Relaxed structures from a DFT study of an adlayer of atomic P on Si-terminated CoSi2(111)

They can include metastable forms and reference structures, such as a clean host or a free molecule. Learned potentials proposed many of the starting structures, and made any amorphous part.

A slab (Co36P6Si72), relaxed in rev-vdW-DF2 with the first 54 atoms held:
114
Lattice="11.3475 0 0 -5.6737 9.8272 0 0 0 27.5" pbc="T T F"
Si 0 2.184 6
Si 3.783 2.184 6
Si 7.565 2.184 6
Si -1.891 5.46 6
Si 1.891 5.46 6
Si 5.674 5.46 6
Si -3.782 8.735 6
Si 0 8.735 6
Si 3.783 8.735 6
Co 1.891 1.092 6.772
Co 5.674 1.092 6.772
Co 9.456 1.092 6.772
Co 0 4.368 6.772
Co 3.783 4.368 6.772
Co 7.565 4.368 6.772
Co -1.891 7.643 6.772
Co 1.891 7.643 6.772
Co 5.674 7.643 6.772
Si 0 0 7.544
Si 3.783 0 7.544
Si 7.565 0 7.544
Si -1.891 3.276 7.544
Si 1.891 3.276 7.544
Si 5.674 3.276 7.544
Si -3.783 6.552 7.544
Si 0 6.552 7.544
Si 3.783 6.552 7.544
Si 1.891 1.092 9.088
Si 5.674 1.092 9.088
Si 9.456 1.092 9.088
Si 0 4.368 9.088
Si 3.783 4.368 9.088
Si 7.565 4.368 9.088
Si -1.891 7.643 9.088
Si 1.891 7.643 9.088
Si 5.674 7.643 9.088
Co 0 0 9.861
Co 3.783 0 9.861
Co 7.565 0 9.861
Co -1.891 3.276 9.861
Co 1.891 3.276 9.861
Co 5.674 3.276 9.861
Co -3.783 6.552 9.861
Co 0 6.552 9.861
Co 3.783 6.552 9.861
Si 0 2.184 10.633
Si 3.783 2.184 10.633
Si 7.565 2.184 10.633
Si -1.891 5.46 10.633
Si 1.891 5.46 10.633
Si 5.674 5.46 10.633
Si -3.782 8.735 10.633
Si 0 8.735 10.633
Si 3.783 8.735 10.633
Si -1.863 3.261 12.188
Si 1.922 3.266 12.186
Si 5.7 3.268 12.187
Si -3.752 6.542 12.186
Si 0.027 6.544 12.187
Si 3.811 6.537 12.188
Si -5.647 9.819 12.187
Si -1.863 9.813 12.188
Si 1.922 9.817 12.186
Co 0.03 2.177 12.942
Co 3.809 2.168 12.94
Co 7.585 2.178 12.94
Co -1.865 5.443 12.94
Co 1.911 5.454 12.94
Co 5.703 5.452 12.942
Co -3.763 8.73 12.94
Co 0.03 8.728 12.942
Co 3.809 8.719 12.94
Si 1.92 1.082 13.743
Si 5.697 1.092 13.743
Si 9.471 1.081 13.697
Si 0.023 4.368 13.742
Si 3.797 4.356 13.696
Si 7.594 4.358 13.744
Si -1.877 7.632 13.696
Si 1.92 7.633 13.743
Si 5.697 7.643 13.742
Si 3.839 2.138 15.249
Si 0.039 2.184 15.228
Si 7.574 2.22 15.248
Si -1.835 5.414 15.249
Si 1.9 5.496 15.248
Si 5.713 5.46 15.228
Si 0.039 8.736 15.228
Si 3.839 8.689 15.249
Si -3.774 8.772 15.248
Co 9.444 1.062 15.972
Co 3.77 4.338 15.972
Co -1.904 7.614 15.972
Co 1.988 1.09 16.101
Co 5.741 1.144 16.093
Co 0.067 4.42 16.093
Co 7.662 4.365 16.101
Co 1.988 7.641 16.1
Co 5.741 7.695 16.093
Si 7.612 0.008 16.746
Si 1.938 3.284 16.746
Si -3.736 6.559 16.746
Si -0.03 0.108 16.82
Si -1.794 3.168 16.822
Si 5.644 3.384 16.82
Si 3.879 6.444 16.821
Si -0.03 6.66 16.82
Si -1.795 9.719 16.821
P 5.693 0.263 18.295
P 1.192 1.493 18.295
P 0.02 3.54 18.295
P 6.866 4.77 18.296
P 5.693 6.816 18.294
P 1.193 8.044 18.295

A slab (Co36P6Si72), relaxed in rev-vdW-DF2 with the first 54 atoms held:
114
Lattice="11.3475 0 0 -5.6737 9.8272 0 0 0 27.5" pbc="T T F"
Si 0 2.184 6
Si 3.783 2.184 6
Si 7.565 2.184 6
Si -1.891 5.46 6
Si 1.891 5.46 6
Si 5.674 5.46 6
Si -3.782 8.735 6
Si 0 8.735 6
Si 3.783 8.735 6
Co 1.891 1.092 6.772
Co 5.674 1.092 6.772
Co 9.456 1.092 6.772
Co 0 4.368 6.772
Co 3.783 4.368 6.772
Co 7.565 4.368 6.772
Co -1.891 7.643 6.772
Co 1.891 7.643 6.772
Co 5.674 7.643 6.772
Si 0 0 7.544
Si 3.783 0 7.544
Si 7.565 0 7.544
Si -1.891 3.276 7.544
Si 1.891 3.276 7.544
Si 5.674 3.276 7.544
Si -3.783 6.552 7.544
Si 0 6.552 7.544
Si 3.783 6.552 7.544
Si 1.891 1.092 9.088
Si 5.674 1.092 9.088
Si 9.456 1.092 9.088
Si 0 4.368 9.088
Si 3.783 4.368 9.088
Si 7.565 4.368 9.088
Si -1.891 7.643 9.088
Si 1.891 7.643 9.088
Si 5.674 7.643 9.088
Co 0 0 9.861
Co 3.783 0 9.861
Co 7.565 0 9.861
Co -1.891 3.276 9.861
Co 1.891 3.276 9.861
Co 5.674 3.276 9.861
Co -3.783 6.552 9.861
Co 0 6.552 9.861
Co 3.783 6.552 9.861
Si 0 2.184 10.633
Si 3.783 2.184 10.633
Si 7.565 2.184 10.633
Si -1.891 5.46 10.633
Si 1.891 5.46 10.633
Si 5.674 5.46 10.633
Si -3.782 8.735 10.633
Si 0 8.735 10.633
Si 3.783 8.735 10.633
Si -1.86 3.288 12.182
Si 1.88 3.285 12.176
Si 5.686 3.278 12.174
Si -3.745 6.548 12.188
Si 0.012 6.544 12.204
Si 3.814 6.536 12.186
Si -5.651 9.809 12.184
Si -1.884 9.786 12.194
Si 1.926 9.815 12.186
Co 0.01 2.179 12.938
Co 3.755 2.165 12.878
Co 7.594 2.2 12.908
Co 1.907 5.465 12.95
Co 3.809 8.702 12.947
Co -1.877 5.452 12.987
Co 5.714 5.458 12.954
Co -3.776 8.715 12.998
Co 0.034 8.729 12.955
Si 5.676 1.112 13.629
Si 1.882 1.079 13.744
Si 9.462 1.077 13.683
Si 3.797 4.352 13.655
Si -1.863 7.641 13.745
Si 0.023 4.368 13.751
Si 7.592 4.363 13.767
Si 1.903 7.633 13.763
Si 5.684 7.635 13.801
Si 3.692 2.136 15.147
Si -0.031 2.146 15.223
Si 7.623 2.217 15.201
Si 1.985 5.442 15.249
Si 5.762 5.509 15.239
Si 3.818 8.697 15.242
Si -1.841 5.407 15.313
Si -3.835 8.776 15.326
Si 0.041 8.845 15.266
Co 5.66 1.375 15.877
Co 3.997 4.243 15.913
Co 9.394 1.019 15.964
Co -1.854 7.691 16.044
Co 1.914 1.139 16.123
Co 0.108 4.369 16.084
Co 1.937 7.652 16.105
Co 7.597 4.335 16.169
Co 5.63 7.637 16.225
Si 0.027 6.586 16.648
Si 3.886 0.064 16.793
Si 7.455 0.074 16.82
Si 9.524 3.146 16.82
Si 1.983 3.324 16.843
Si -3.683 6.59 16.763
Si 11.28 0.096 16.854
Si 3.76 6.396 16.901
Si 5.59 3.288 17.37
P 5.652 1.019 18.162
P 3.618 4.383 18.199
P 1.103 1.493 18.32
P -0.116 3.517 18.303
P 7.11 4.795 18.368
P 6.039 6.878 18.382

A slab (Co36P9Si72), relaxed in rev-vdW-DF2 with the first 54 atoms held:
117
Lattice="11.3475 0 0 -5.6737 9.8272 0 0 0 27.5" pbc="T T F"
Si 0 2.184 6
Si 3.783 2.184 6
Si 7.565 2.184 6
Si -1.891 5.46 6
Si 1.891 5.46 6
Si 5.674 5.46 6
Si -3.782 8.735 6
Si 0 8.735 6
Si 3.783 8.735 6
Co 1.891 1.092 6.772
Co 5.674 1.092 6.772
Co 9.456 1.092 6.772
Co 0 4.368 6.772
Co 3.783 4.368 6.772
Co 7.565 4.368 6.772
Co -1.891 7.643 6.772
Co 1.891 7.643 6.772
Co 5.674 7.643 6.772
Si 0 0 7.544
Si 3.783 0 7.544
Si 7.565 0 7.544
Si -1.891 3.276 7.544
Si 1.891 3.276 7.544
Si 5.674 3.276 7.544
Si -3.783 6.552 7.544
Si 0 6.552 7.544
Si 3.783 6.552 7.544
Si 1.891 1.092 9.088
Si 5.674 1.092 9.088
Si 9.456 1.092 9.088
Si 0 4.368 9.088
Si 3.783 4.368 9.088
Si 7.565 4.368 9.088
Si -1.891 7.643 9.088
Si 1.891 7.643 9.088
Si 5.674 7.643 9.088
Co 0 0 9.861
Co 3.783 0 9.861
Co 7.565 0 9.861
Co -1.891 3.276 9.861
Co 1.891 3.276 9.861
Co 5.674 3.276 9.861
Co -3.783 6.552 9.861
Co 0 6.552 9.861
Co 3.783 6.552 9.861
Si 0 2.184 10.633
Si 3.783 2.184 10.633
Si 7.565 2.184 10.633
Si -1.891 5.46 10.633
Si 1.891 5.46 10.633
Si 5.674 5.46 10.633
Si -3.782 8.735 10.633
Si 0 8.735 10.633
Si 3.783 8.735 10.633
Si 0.017 0.008 12.182
Si 7.591 0.016 12.182
Si -1.871 3.268 12.181
Si 1.895 3.269 12.179
Si 5.68 3.274 12.186
Si 0.001 6.535 12.175
Si 3.795 6.55 12.19
Si -3.764 6.559 12.182
Si -1.88 9.819 12.177
Co 3.776 2.159 12.944
Co 1.881 5.454 12.941
Co 0.028 8.725 12.902
Co 3.802 8.745 12.938
Co 0.018 2.182 12.968
Co 7.583 2.196 12.957
Co -1.881 5.437 12.966
Co 5.702 5.467 12.953
Co -3.778 8.754 12.973
Si -1.873 7.643 13.638
Si 5.678 1.083 13.687
Si 9.458 1.095 13.746
Si 3.787 4.359 13.653
Si 1.909 7.636 13.712
Si 1.904 1.101 13.783
Si 0.012 4.367 13.763
Si 7.572 4.364 13.77
Si 5.677 7.654 13.756
Si 0.004 2.189 15.23
Si 1.863 5.498 15.241
Si 5.696 5.491 15.241
Si 0.018 8.706 15.168
Si 3.787 8.746 15.219
Si 3.792 2.135 15.258
Si 7.547 2.204 15.258
Si -1.88 5.441 15.259
Si -3.797 8.773 15.262
Co 3.817 4.374 15.903
Co -1.899 7.643 15.895
Co 5.703 1.061 15.979
Co 9.427 1.091 16.129
Co 1.962 7.667 16.057
Co 5.621 7.685 16.149
Co 1.903 1.131 16.243
Co 0.019 4.367 16.179
Co 7.55 4.382 16.187
Si -0.013 0.031 16.708
Si 5.616 3.215 16.722
Si 9.445 3.281 16.684
Si 1.967 3.351 16.739
Si -3.712 6.638 16.67
Si 1.86 9.821 16.693
Si 3.778 6.489 16.782
Si -0.061 6.631 16.778
Si -1.824 9.748 16.793
P 3.334 4.655 18.21
P 5.688 0.206 18.258
P 10.027 1.455 18.306
P -0.106 3.57 18.337
P 1.119 7.955 18.252
P 1.124 1.487 18.368
P 6.901 4.837 18.378
P 6.148 6.983 18.352
P 5.101 3.502 18.939

A slab (Co36P9Si72), relaxed in rev-vdW-DF2 with the first 54 atoms held:
117
Lattice="11.3475 0 0 -5.6737 9.8272 0 0 0 27.5" pbc="T T F"
Si 0 2.184 6
Si 3.783 2.184 6
Si 7.565 2.184 6
Si -1.891 5.46 6
Si 1.891 5.46 6
Si 5.674 5.46 6
Si -3.782 8.735 6
Si 0 8.735 6
Si 3.783 8.735 6
Co 1.891 1.092 6.772
Co 5.674 1.092 6.772
Co 9.456 1.092 6.772
Co 0 4.368 6.772
Co 3.783 4.368 6.772
Co 7.565 4.368 6.772
Co -1.891 7.643 6.772
Co 1.891 7.643 6.772
Co 5.674 7.643 6.772
Si 0 0 7.544
Si 3.783 0 7.544
Si 7.565 0 7.544
Si -1.891 3.276 7.544
Si 1.891 3.276 7.544
Si 5.674 3.276 7.544
Si -3.783 6.552 7.544
Si 0 6.552 7.544
Si 3.783 6.552 7.544
Si 1.891 1.092 9.088
Si 5.674 1.092 9.088
Si 9.456 1.092 9.088
Si 0 4.368 9.088
Si 3.783 4.368 9.088
Si 7.565 4.368 9.088
Si -1.891 7.643 9.088
Si 1.891 7.643 9.088
Si 5.674 7.643 9.088
Co 0 0 9.861
Co 3.783 0 9.861
Co 7.565 0 9.861
Co -1.891 3.276 9.861
Co 1.891 3.276 9.861
Co 5.674 3.276 9.861
Co -3.783 6.552 9.861
Co 0 6.552 9.861
Co 3.783 6.552 9.861
Si 0 2.184 10.633
Si 3.783 2.184 10.633
Si 7.565 2.184 10.633
Si -1.891 5.46 10.633
Si 1.891 5.46 10.633
Si 5.674 5.46 10.633
Si -3.782 8.735 10.633
Si 0 8.735 10.633
Si 3.783 8.735 10.633
Si -0.006 0.014 12.189
Si -1.869 3.241 12.185
Si 5.692 3.236 12.184
Si 1.902 3.264 12.185
Si -3.742 6.56 12.175
Si 0.021 6.566 12.181
Si 3.773 6.562 12.184
Si -1.856 9.812 12.178
Si 1.904 9.816 12.187
Co -1.847 5.434 12.921
Co 5.691 5.455 12.861
Co -3.773 8.768 12.92
Co 3.79 2.145 12.96
Co 0.021 2.183 13.003
Co 7.583 2.154 12.983
Co 1.877 5.463 12.959
Co 0.024 8.736 12.971
Co 3.779 8.741 12.986
Si 3.787 4.358 13.647
Si 7.58 4.369 13.662
Si -1.887 7.637 13.691
Si 5.694 7.638 13.665
Si 1.913 1.09 13.812
Si 5.681 1.079 13.795
Si 9.466 1.083 13.811
Si 0.018 4.371 13.807
Si 1.894 7.639 13.795
Si 5.643 5.432 15.103
Si -1.847 5.439 15.201
Si -3.77 8.775 15.202
Si 0.036 2.194 15.281
Si 3.812 2.162 15.267
Si 7.563 2.222 15.274
Si 1.897 5.477 15.264
Si -0.01 8.72 15.257
Si 3.824 8.695 15.275
Co 3.832 4.385 15.901
Co 7.523 4.505 15.944
Co 5.785 7.524 15.947
Co -1.965 7.594 15.979
Co 5.684 1.114 16.203
Co 9.493 1.102 16.222
Co 1.921 7.618 16.206
Co 1.935 1.081 16.262
Co 0.018 4.397 16.256
Si 7.604 0.01 16.761
Si 1.994 3.326 16.849
Si 9.374 3.349 16.821
Si 5.706 9.704 16.822
Si -0.092 6.611 16.92
Si -1.877 9.706 16.923
Si 5.671 3.324 16.968
Si 3.833 6.509 16.972
Si 7.537 6.52 17.326
P 7.569 4.291 18.225
P 3.817 4.378 18.187
P -1.913 7.615 18.244
P 5.622 7.666 18.225
P 5.829 0.315 18.364
P 1.266 1.456 18.372
P 10.164 1.491 18.361
P 0.019 3.641 18.369
P 1.312 8.165 18.369

A slab (Co36P9Si72), relaxed in rev-vdW-DF2 with the first 54 atoms held:
117
Lattice="11.3475 0 0 -5.6737 9.8272 0 0 0 27.5" pbc="T T F"
Si 0 2.184 6
Si 3.783 2.184 6
Si 7.565 2.184 6
Si -1.891 5.46 6
Si 1.891 5.46 6
Si 5.674 5.46 6
Si -3.782 8.735 6
Si 0 8.735 6
Si 3.783 8.735 6
Co 1.891 1.092 6.772
Co 5.674 1.092 6.772
Co 9.456 1.092 6.772
Co 0 4.368 6.772
Co 3.783 4.368 6.772
Co 7.565 4.368 6.772
Co -1.891 7.643 6.772
Co 1.891 7.643 6.772
Co 5.674 7.643 6.772
Si 0 0 7.544
Si 3.783 0 7.544
Si 7.565 0 7.544
Si -1.891 3.276 7.544
Si 1.891 3.276 7.544
Si 5.674 3.276 7.544
Si -3.783 6.552 7.544
Si 0 6.552 7.544
Si 3.783 6.552 7.544
Si 1.891 1.092 9.088
Si 5.674 1.092 9.088
Si 9.456 1.092 9.088
Si 0 4.368 9.088
Si 3.783 4.368 9.088
Si 7.565 4.368 9.088
Si -1.891 7.643 9.088
Si 1.891 7.643 9.088
Si 5.674 7.643 9.088
Co 0 0 9.861
Co 3.783 0 9.861
Co 7.565 0 9.861
Co -1.891 3.276 9.861
Co 1.891 3.276 9.861
Co 5.674 3.276 9.861
Co -3.783 6.552 9.861
Co 0 6.552 9.861
Co 3.783 6.552 9.861
Si 0 2.184 10.633
Si 3.783 2.184 10.633
Si 7.565 2.184 10.633
Si -1.891 5.46 10.633
Si 1.891 5.46 10.633
Si 5.674 5.46 10.633
Si -3.782 8.735 10.633
Si 0 8.735 10.633
Si 3.783 8.735 10.633
Si 5.676 3.244 12.184
Si 1.9 3.262 12.182
Si 9.454 3.26 12.181
Si 0.003 6.549 12.175
Si 3.801 6.546 12.176
Si 7.552 6.546 12.178
Si -1.871 9.823 12.184
Si 1.876 9.823 12.184
Si 5.676 9.789 12.176
Co 0.003 2.133 12.923
Co 5.677 5.42 12.943
Co -1.912 5.469 12.937
Co 1.919 5.47 12.935
Co 3.76 8.737 12.949
Co 3.78 2.179 12.973
Co 7.574 2.181 12.977
Co -3.753 8.738 12.95
Co 0.002 8.719 12.975
Si 0.005 4.36 13.601
Si 5.676 7.629 13.645
Si 5.675 1.095 13.746
Si 1.897 1.081 13.765
Si 9.453 1.079 13.764
Si 3.778 4.367 13.765
Si 7.571 4.367 13.771
Si -1.892 7.629 13.776
Si 1.894 7.628 13.774
Si -0.008 2.121 15.193
Si 5.667 5.425 15.217
Si -1.924 5.462 15.238
Si 1.902 5.459 15.234
Si -3.763 8.714 15.233
Si -0.007 8.714 15.236
Si 3.745 8.711 15.232
Si 3.734 2.192 15.263
Si 7.6 2.194 15.267
Co -0.016 4.295 15.804
Co 5.665 7.617 15.89
Co 5.666 1.111 16.088
Co 1.876 1.075 16.186
Co 9.454 1.066 16.181
Co 3.734 4.35 16.184
Co 7.592 4.356 16.197
Co -1.889 7.604 16.232
Co 1.872 7.602 16.23
Si 3.781 0.003 16.703
Si 7.548 0.002 16.703
Si 5.662 3.258 16.703
Si -0.008 6.406 16.759
Si 5.663 9.718 16.812
Si -1.782 3.344 16.884
Si 1.758 3.347 16.875
Si 3.86 6.6 16.904
Si 7.468 6.604 16.907
P -0.002 4.474 18.123
P 5.664 7.689 18.169
P 5.661 0.462 18.282
P 1.141 1.367 18.332
P 10.169 1.387 18.327
P 4.51 4.6 18.332
P 6.802 4.596 18.339
P -1.212 8.141 18.351
P 1.201 8.142 18.351

A slab (Co36P9Si72), relaxed in rev-vdW-DF2 with the first 54 atoms held:
117
Lattice="11.3475 0 0 -5.6737 9.8272 0 0 0 27.5" pbc="T T F"
Si 0 2.184 6
Si 3.783 2.184 6
Si 7.565 2.184 6
Si -1.891 5.46 6
Si 1.891 5.46 6
Si 5.674 5.46 6
Si -3.782 8.735 6
Si 0 8.735 6
Si 3.783 8.735 6
Co 1.891 1.092 6.772
Co 5.674 1.092 6.772
Co 9.456 1.092 6.772
Co 0 4.368 6.772
Co 3.783 4.368 6.772
Co 7.565 4.368 6.772
Co -1.891 7.643 6.772
Co 1.891 7.643 6.772
Co 5.674 7.643 6.772
Si 0 0 7.544
Si 3.783 0 7.544
Si 7.565 0 7.544
Si -1.891 3.276 7.544
Si 1.891 3.276 7.544
Si 5.674 3.276 7.544
Si -3.783 6.552 7.544
Si 0 6.552 7.544
Si 3.783 6.552 7.544
Si 1.891 1.092 9.088
Si 5.674 1.092 9.088
Si 9.456 1.092 9.088
Si 0 4.368 9.088
Si 3.783 4.368 9.088
Si 7.565 4.368 9.088
Si -1.891 7.643 9.088
Si 1.891 7.643 9.088
Si 5.674 7.643 9.088
Co 0 0 9.861
Co 3.783 0 9.861
Co 7.565 0 9.861
Co -1.891 3.276 9.861
Co 1.891 3.276 9.861
Co 5.674 3.276 9.861
Co -3.783 6.552 9.861
Co 0 6.552 9.861
Co 3.783 6.552 9.861
Si 0 2.184 10.633
Si 3.783 2.184 10.633
Si 7.565 2.184 10.633
Si -1.891 5.46 10.633
Si 1.891 5.46 10.633
Si 5.674 5.46 10.633
Si -3.782 8.735 10.633
Si 0 8.735 10.633
Si 3.783 8.735 10.633
Si -1.881 3.264 12.174
Si 1.913 3.259 12.183
Si 5.693 3.272 12.186
Si -3.763 6.545 12.182
Si 0.032 6.537 12.181
Si 3.797 6.551 12.185
Si -1.865 9.818 12.196
Si 1.902 9.825 12.189
Si 5.689 9.798 12.188
Co 0.002 2.156 12.918
Co 7.578 2.186 12.943
Co 1.923 5.445 12.947
Co -1.868 5.453 12.925
Co 5.687 5.459 12.933
Co 3.81 2.182 12.951
Co -3.754 8.718 12.969
Co 0.023 8.711 12.957
Co 3.778 8.73 12.966
Si 1.906 1.092 13.709
Si 5.683 1.077 13.739
Si 9.458 1.09 13.746
Si 0.017 4.343 13.674
Si 7.58 4.377 13.723
Si 5.683 7.644 13.724
Si 3.813 4.354 13.758
Si -1.87 7.631 13.761
Si 1.898 7.627 13.766
Si -0.027 2.133 15.216
Si 7.558 2.232 15.232
Si 1.923 5.426 15.215
Si -1.859 5.453 15.195
Si 5.695 5.49 15.207
Si 3.817 2.192 15.282
Si 0.007 8.655 15.268
Si -3.757 8.764 15.265
Si 3.767 8.764 15.259
Co 5.67 1.023 16.047
Co 1.868 1.151 16.017
Co 0.018 4.283 15.951
Co 9.424 1.12 16.113
Co 3.884 4.37 16.142
Co 7.544 4.454 16.06
Co -1.875 7.632 16.133
Co 1.884 7.63 16.139
Co 5.625 7.682 16.062
Si 3.781 6.547 16.747
Si 1.86 9.817 16.73
Si -0.011 0.055 16.816
Si 5.771 3.219 16.811
Si 1.863 3.33 16.849
Si -3.768 6.601 16.81
Si -1.884 9.818 16.77
Si -1.879 3.346 16.86
Si 0.025 6.305 16.953
P 2.371 0.981 18.262
P 8.644 1.37 18.303
P 6.324 1.521 18.298
P 3.114 4.746 18.311
P 8.25 4.766 18.278
P -1.836 6.795 18.311
P 1.974 6.799 18.328
P 5.984 7.464 18.297
P -5.088 9.609 19.017

A slab (Co36P12Si72), relaxed in rev-vdW-DF2 with the first 54 atoms held:
120
Lattice="11.3475 0 0 -5.6737 9.8272 0 0 0 27.5" pbc="T T F"
Si 0 2.184 6
Si 3.783 2.184 6
Si 7.565 2.184 6
Si -1.891 5.46 6
Si 1.891 5.46 6
Si 5.674 5.46 6
Si -3.782 8.735 6
Si 0 8.735 6
Si 3.783 8.735 6
Co 1.891 1.092 6.772
Co 5.674 1.092 6.772
Co 9.456 1.092 6.772
Co 0 4.368 6.772
Co 3.783 4.368 6.772
Co 7.565 4.368 6.772
Co -1.891 7.643 6.772
Co 1.891 7.643 6.772
Co 5.674 7.643 6.772
Si 0 0 7.544
Si 3.783 0 7.544
Si 7.565 0 7.544
Si -1.891 3.276 7.544
Si 1.891 3.276 7.544
Si 5.674 3.276 7.544
Si -3.783 6.552 7.544
Si 0 6.552 7.544
Si 3.783 6.552 7.544
Si 1.891 1.092 9.088
Si 5.674 1.092 9.088
Si 9.456 1.092 9.088
Si 0 4.368 9.088
Si 3.783 4.368 9.088
Si 7.565 4.368 9.088
Si -1.891 7.643 9.088
Si 1.891 7.643 9.088
Si 5.674 7.643 9.088
Co 0 0 9.861
Co 3.783 0 9.861
Co 7.565 0 9.861
Co -1.891 3.276 9.861
Co 1.891 3.276 9.861
Co 5.674 3.276 9.861
Co -3.783 6.552 9.861
Co 0 6.552 9.861
Co 3.783 6.552 9.861
Si 0 2.184 10.633
Si 3.783 2.184 10.633
Si 7.565 2.184 10.633
Si -1.891 5.46 10.633
Si 1.891 5.46 10.633
Si 5.674 5.46 10.633
Si -3.782 8.735 10.633
Si 0 8.735 10.633
Si 3.783 8.735 10.633
Si 7.577 0.001 12.187
Si -1.867 3.264 12.179
Si 1.905 3.269 12.18
Si 5.698 3.273 12.178
Si -3.76 6.541 12.183
Si 0.009 6.541 12.178
Si 3.785 6.553 12.182
Si -5.657 9.821 12.19
Si -1.865 9.817 12.184
Co 3.805 2.183 12.932
Co -1.869 5.441 12.948
Co 1.892 5.456 12.941
Co 5.684 5.463 12.936
Co 0.017 2.18 12.955
Co 7.591 2.197 12.957
Co -3.756 8.719 12.957
Co 0.019 8.71 12.97
Co 3.786 8.738 12.964
Si 1.914 1.091 13.701
Si 5.695 1.093 13.685
Si 9.47 1.101 13.739
Si 3.795 4.357 13.706
Si 7.566 4.372 13.727
Si -1.873 7.633 13.748
Si 5.681 7.651 13.708
Si 0.013 4.341 13.751
Si 1.907 7.64 13.757
Si 3.809 2.169 15.227
Si -1.894 5.423 15.196
Si 1.907 5.434 15.192
Si 5.667 5.503 15.201
Si -3.758 8.732 15.245
Si 0.022 2.157 15.264
Si 7.586 2.216 15.261
Si 0.025 8.747 15.276
Si 3.752 8.775 15.266
Co 1.959 1.056 16.04
Co 5.704 1.075 16.009
Co 3.773 4.334 16.046
Co 5.625 7.679 16.044
Co 9.447 1.086 16.096
Co 7.526 4.425 16.101
Co -1.889 7.578 16.123
Co 0.003 4.3 16.156
Co 1.914 7.604 16.151
Si 0.014 6.527 16.54
Si 5.661 3.313 16.647
Si 3.813 6.526 16.679
Si 0.011 0.013 16.788
Si 1.914 3.295 16.781
Si -3.808 6.614 16.752
Si -1.826 9.754 16.77
Si 1.881 9.785 16.834
Si 9.401 3.349 16.86
P 2.097 1.367 18.238
P 5.673 1.655 18.184
P 9.365 1.56 18.312
P 8.036 4.865 18.296
P 3.355 4.963 18.303
P -0.005 5.105 18.327
P -1.795 6.67 18.336
P 1.818 6.689 18.335
P 6.051 7.617 18.268
P 3.98 0.46 19.044
P 7.446 0.644 19.071
P -5.101 9.757 19.07

A slab (Co36P12Si72), relaxed in rev-vdW-DF2 with the first 54 atoms held:
120
Lattice="11.3475 0 0 -5.6737 9.8272 0 0 0 27.5" pbc="T T F"
Si 0 2.184 6
Si 3.783 2.184 6
Si 7.565 2.184 6
Si -1.891 5.46 6
Si 1.891 5.46 6
Si 5.674 5.46 6
Si -3.782 8.735 6
Si 0 8.735 6
Si 3.783 8.735 6
Co 1.891 1.092 6.772
Co 5.674 1.092 6.772
Co 9.456 1.092 6.772
Co 0 4.368 6.772
Co 3.783 4.368 6.772
Co 7.565 4.368 6.772
Co -1.891 7.643 6.772
Co 1.891 7.643 6.772
Co 5.674 7.643 6.772
Si 0 0 7.544
Si 3.783 0 7.544
Si 7.565 0 7.544
Si -1.891 3.276 7.544
Si 1.891 3.276 7.544
Si 5.674 3.276 7.544
Si -3.783 6.552 7.544
Si 0 6.552 7.544
Si 3.783 6.552 7.544
Si 1.891 1.092 9.088
Si 5.674 1.092 9.088
Si 9.456 1.092 9.088
Si 0 4.368 9.088
Si 3.783 4.368 9.088
Si 7.565 4.368 9.088
Si -1.891 7.643 9.088
Si 1.891 7.643 9.088
Si 5.674 7.643 9.088
Co 0 0 9.861
Co 3.783 0 9.861
Co 7.565 0 9.861
Co -1.891 3.276 9.861
Co 1.891 3.276 9.861
Co 5.674 3.276 9.861
Co -3.783 6.552 9.861
Co 0 6.552 9.861
Co 3.783 6.552 9.861
Si 0 2.184 10.633
Si 3.783 2.184 10.633
Si 7.565 2.184 10.633
Si -1.891 5.46 10.633
Si 1.891 5.46 10.633
Si 5.674 5.46 10.633
Si -3.782 8.735 10.633
Si 0 8.735 10.633
Si 3.783 8.735 10.633
Si 1.914 3.282 12.174
Si 5.682 3.282 12.17
Si 9.46 3.265 12.175
Si -3.751 6.527 12.182
Si 3.795 6.543 12.183
Si 0.018 6.553 12.178
Si -5.66 9.824 12.186
Si -1.889 9.816 12.188
Si 1.897 9.813 12.186
Co 0.023 2.197 12.932
Co 3.802 2.187 12.937
Co 7.554 2.176 12.934
Co -1.845 5.438 12.953
Co 1.898 5.458 12.955
Co 5.695 5.463 12.955
Co -3.781 8.705 12.963
Co 0 8.732 12.968
Co 3.797 8.723 12.956
Si 1.897 1.089 13.687
Si 5.675 1.101 13.739
Si 9.468 1.105 13.667
Si 3.8 4.367 13.709
Si 7.58 4.351 13.7
Si -1.89 7.628 13.734
Si 1.902 7.646 13.727
Si 0.034 4.342 13.768
Si 5.668 7.636 13.752
Si 3.783 2.209 15.217
Si 7.539 2.172 15.233
Si -1.859 5.402 15.206
Si 1.902 5.438 15.217
Si 5.698 5.443 15.239
Si -0.019 8.78 15.24
Si 3.771 8.795 15.243
Si 0.031 2.211 15.25
Si -3.814 8.705 15.254
Co 9.483 1.158 15.947
Co 1.892 1.059 15.971
Co 7.625 4.33 16.019
Co 5.631 1.091 16.139
Co 3.787 4.395 16.073
Co -1.912 7.594 16.115
Co 1.883 7.696 16.099
Co 5.631 7.626 16.161
Co 0.1 4.322 16.262
Si -0.001 6.552 16.477
Si -1.961 9.771 16.638
Si -0.004 0.058 16.728
Si 7.586 0.068 16.726
Si 7.535 6.502 16.664
Si 3.729 6.563 16.654
Si 1.979 3.153 16.833
Si -1.86 3.282 16.834
Si 5.725 3.306 16.761
P 8.922 1.164 18.236
P 2.628 1.252 18.294
P 4.939 1.341 18.342
P 3.646 4.454 18.313
P 8.15 4.99 18.301
P -1.739 6.763 18.325
P 1.622 7.25 18.326
P 0.198 5.33 18.394
P 5.299 7.666 18.397
P 10.756 0.01 18.971
P 5.49 3.52 19.049
P 3.578 6.474 19.3
